Relaxed surfaces of BaNaHfTaO6 (F-43m)

Miller indices refer to the conventional cell with roughly a = 8.1 Å. A slab's termination, or an adsorbate's site, needn't be the most stable one. Unless it was free, the lattice is the bulk crystal's, which may come from another functional.

A (100) slab (3 Ba, 3 Hf, 3 Na, 18 O and 3 Ta atoms), relaxed in r2SCAN with the first 10 atoms held:
30
Lattice="5.7571 0 0 0 5.7571 0 0 0 26.0221" pbc="T T F"
Ta 2.879 0 11.971
O 1.471 1.407 11.971
O 4.286 1.407 11.971
Hf 0 2.879 11.971
O 1.471 4.35 11.971
O 4.286 4.35 11.971
Na 0 0 14.006
O 2.879 0 13.961
Ba 2.879 2.879 14.006
O 0 2.879 14.051
O 1.384 1.472 7.787
O 4.373 1.472 7.787
O 1.384 4.285 7.787
O 4.373 4.285 7.787
Hf 2.879 0 7.927
Ta 0 2.879 7.978
O 0 2.879 9.827
Ba 0 0 9.919
O 2.879 0 9.863
Na 2.879 2.879 9.909
O 1.407 1.471 16.05
O 4.35 1.471 16.05
O 1.407 4.286 16.05
O 4.35 4.286 16.05
Hf 2.879 0 16.195
Ta 0 2.879 16.169
Na 2.879 2.879 17.706
O 0 2.879 18.048
Ba 0 0 18.141
O 2.879 0 18.137

A (110) slab (4 Ba, 4 Hf, 4 Na, 24 O and 4 Ta atoms), relaxed in r2SCAN with the first 16 atoms held:
40
Lattice="5.7571 0 0 0 8.1417 0 0 0 27.3777" pbc="T T F"
O 0 0.045 12.25
Na 2.879 0 12.25
Ta 0 2.035 12.25
O 0 4.026 12.25
Ba 2.879 4.071 12.25
Hf 0 6.106 12.25
O 1.407 2.035 13.657
O 4.35 2.035 13.657
O 1.471 6.106 13.721
O 4.286 6.106 13.721
Ba 0 0 15.128
Hf 2.879 2.035 15.128
Na 0 4.071 15.128
O 2.879 4.116 15.128
Ta 2.879 6.106 15.128
O 2.879 8.097 15.128
O 1.089 2.16 8.302
O 4.437 6.036 8.307
Na 0.029 4.122 9.131
Ba 5.726 0.044 9.199
O 2.801 8.096 9.203
Hf 2.611 2.093 9.405
O 2.829 4.157 9.458
Ta 3.056 6.122 9.491
O 1.198 6.108 10.523
O 4.525 2.046 10.701
O 4.038 6.26 11.049
O 1.606 1.95 11.052
O 4.598 2.189 16.328
O 1.272 6.02 16.326
O 4.111 6.117 16.676
O 1.68 2.038 16.854
O 0.049 0.086 17.92
Ta 5.58 2.052 17.886
Hf 0.268 6.164 17.973
Na 2.85 0.051 18.247
O 0.077 4.025 18.175
Ba 2.91 4.115 18.179
O 4.199 1.965 19.07
O 1.79 6.231 19.076

A (211) slab (7 Ba, 7 Hf, 7 Na, 42 O and 7 Ta atoms), relaxed in r2SCAN with the first 26 atoms held:
70
Lattice="5.7571 0 0 0 14.1019 0 0 0 27.4701" pbc="T T F"
O 2.879 7.077 12.036
Ba 0 0 12.073
Ta 0 3.525 12.073
Na 0 7.051 12.073
Hf 0 10.576 12.073
O 2.879 14.076 12.11
O 1.407 4.675 12.886
O 4.35 4.675 12.886
O 1.471 11.778 12.922
O 4.286 11.778 12.922
O 0 2.376 13.698
Na 2.879 2.35 13.735
Hf 2.879 5.876 13.735
Ba 2.879 9.401 13.735
Ta 2.879 12.927 13.735
O 0 9.375 13.772
O 1.471 14.076 14.548
O 4.286 14.076 14.548
O 1.407 7.077 14.584
O 4.35 7.077 14.584
Hf 0 1.175 15.397
Ba 0 4.701 15.397
O 2.879 4.675 15.434
Ta 0 8.226 15.397
Na 0 11.752 15.397
O 2.879 11.778 15.36
Na 1.41 3.31 7.267
O 0.374 5.204 7.374
O 0 12.041 7.465
Ba 5.665 9.619 8.522
O 2.747 2.677 8.869
Hf 5.742 6.051 8.973
O 2.969 9.688 8.979
Ta 5.756 13.063 8.951
O 4.086 7.107 9.29
O 4.302 0.017 9.387
O 1.348 7.353 9.524
O 1.533 13.972 9.455
Hf 2.873 1.357 10.226
Ta 2.886 8.398 10.314
O 5.668 11.728 10.279
Ba 2.872 4.713 10.459
O 0.006 4.775 10.469
Na 2.847 11.783 10.649
O 4.46 9.252 11.197
O 1.387 2.363 11.312
O 4.331 2.41 11.276
O 1.568 9.511 11.279
O 4.269 2.306 16.238
O 1.456 2.352 16.176
O 1.468 9.302 16.171
O 4.49 9.494 16.208
Na 2.847 6.956 16.932
Ba 2.887 0.012 16.97
O 5.707 7.09 17.103
O 0.014 13.903 17.053
Ta 2.869 3.396 17.182
Hf 2.889 10.328 17.197
O 1.521 4.665 17.928
O 4.218 4.613 17.958
O 1.361 11.528 18.142
O 4.149 11.78 18.292
O 2.74 2.131 18.533
Hf 5.736 5.704 18.523
O 3.012 8.989 18.54
Ta 5.745 12.721 18.501
Ba 5.647 9.057 19.094
Na 0.934 1.723 19.74
O 5.75 6.814 20.03
O 0.225 13.714 19.979

A (210) slab (6 Ba, 6 Hf, 6 Na, 36 O and 6 Ta atoms), relaxed in r2SCAN with the first 20 atoms held:
60
Lattice="8.1417 0 0 -4.0709 9.1027 0 0 0 25.8733" pbc="T T F"
O 2.035 4.511 11.541
Ba 0 0 11.561
Na 4.071 0 11.561
O -2.035 4.592 11.581
O 2.035 1.841 12.431
O 6.106 1.8 12.512
Ta -2.035 6.372 12.471
O -0.045 6.372 12.471
Hf 2.035 6.372 12.471
O 4.116 6.372 12.471
Na 0 3.641 13.382
Ba 4.071 3.641 13.382
O -2.035 8.152 13.362
O 2.035 8.233 13.402
O -0.045 0.91 14.292
Hf 2.035 0.91 14.292
O 4.116 0.91 14.292
Ta 6.106 0.91 14.292
O 2.035 5.442 14.332
O -2.035 5.482 14.252
O -2.01 6.628 7.799
O 2.024 6.705 7.827
Ba 4.083 2.006 8.045
Na 4.108 5.621 8.281
Na -0.029 1.649 8.513
O 5.979 3.615 8.741
O 0.054 8.464 8.71
O 2.167 3.658 8.845
O 3.997 8.376 8.843
Ba -0.084 5.302 8.902
Hf -2.048 8.135 8.944
Ta 2.008 8.131 8.971
O 6.133 0.988 9.445
O 1.986 1.07 9.494
Hf 6.085 2.844 10.548
O 0.043 2.736 10.575
Ta 2.043 2.849 10.55
O 4.02 2.571 10.678
O -1.976 7.372 10.741
O 1.936 7.417 10.68
Na 4.041 6.831 14.917
Ba 0.013 7.131 15.054
O 6.171 2.663 15.169
O 1.951 2.761 15.212
O 0.035 4.612 16.081
O 4.003 4.581 16.114
Ta 2.026 4.429 16.182
Hf 6.08 4.418 16.202
O 2.019 0.017 16.309
O 6.119 0.007 16.265
O -2.092 6.456 17.042
O 2.023 6.406 17.055
Ba -0.031 2.01 17.173
O 1.958 3.554 17.823
Ta -2.053 8.077 17.785
Hf 2.015 8.074 17.831
O 6.167 3.434 17.865
Na 4.056 3.166 18.233
O -0.154 8.25 18.309
O 4.202 8.386 18.362
